Relaxed crystal structures

Ba2Mg5Pb3 (Ibam), relaxed in r2SCAN:
{"group": "Ibam", "cell": {"a": 12.553, "b": 14.084, "c": 6.957}, "sites": [["Ba", "8j", 0.2412, 0.3767, 0], ["Mg", "4a", 0, 0, 0.25], ["Mg", "8g", 0, 0.2344, 0.25], ["Mg", "8j", 0.1269, 0.6268, 0], ["Pb", "4b", 0.5, 0, 0.25], ["Pb", "8j", 0.1425, 0.1213, 0]]}

Ba2Mg5Pb3 (P-4m2), relaxed in r2SCAN:
{"group": "P-4m2", "cell": {"a": 4.905, "c": 12.641}, "sites": [["Ba", "2g", 0, 0.5, 0.7568], ["Mg", "1a", 0, 0, 0], ["Mg", "1b", 0.5, 0.5, 0], ["Mg", "1c", 0.5, 0.5, 0.5], ["Mg", "2g", 0, 0.5, 0.3626], ["Pb", "1d", 0, 0, 0.5], ["Pb", "2g", 0, 0.5, 0.1346]]}

BaMg4Ge2 (P42/mnm), relaxed in r2SCAN:
{"group": "P4_2/mnm", "cell": {"a": 8.763, "c": 4.414}, "sites": [["Ba", "2a", 0, 0, 0], ["Mg", "8i", 0.164, 0.5864, 0], ["Ge", "4f", 0.2826, 0.2826, 0]]}

KBaMg2Si2 (P4mm), relaxed in r2SCAN:
{"group": "P4mm", "cell": {"a": 4.629, "c": 7.881}, "sites": [["Ba", "1a", 0, 0, 0.32], ["K", "1b", 0.5, 0.5, 0.6306], ["Mg", "2c", 0.5, 0, -0.0321], ["Si", "1a", 0, 0, 0.7808], ["Si", "1b", 0.5, 0.5, 0.1738]]}

Ba5Mg4Au4 (I4/m), relaxed in r2SCAN:
{"group": "I4/m", "cell": {"a": 12.963, "c": 4.763}, "sites": [["Ba", "2a", 0, 0, 0], ["Ba", "8h", 0.2941, 0.3674, 0], ["Mg", "8h", 0.0997, 0.5674, 0], ["Au", "8h", 0.0507, 0.276, 0]]}

Ba5Mg4Au4 (C2/m), relaxed in r2SCAN:
{"group": "C2/m", "cell": {"a": 20.281, "b": 4.439, "c": 10.39, "beta": 104.67}, "sites": [["Ba", "2c", 0, 0, 0.5], ["Ba", "4i", 0.7956, 0, 0.329], ["Ba", "4i", 0.4211, 0, 0.7973], ["Mg", "4i", 0.3069, 0, 0.0353], ["Mg", "4i", 0.9205, 0, 0.1057], ["Au", "4i", 0.8116, 0, 0.8799], ["Au", "4i", 0.4166, 0, 0.2584]]}

BaMg4Ge2 (Cmmm), relaxed in PBEsol:
{"group": "Cmmm", "cell": {"a": 4.546, "b": 16.114, "c": 4.55}, "sites": [["Ba", "2a", 0, 0, 0], ["Mg", "4i", 0, 0.3191, 0], ["Mg", "4j", 0, 0.179, 0.5], ["Ge", "4j", 0, 0.4176, 0.5]]}
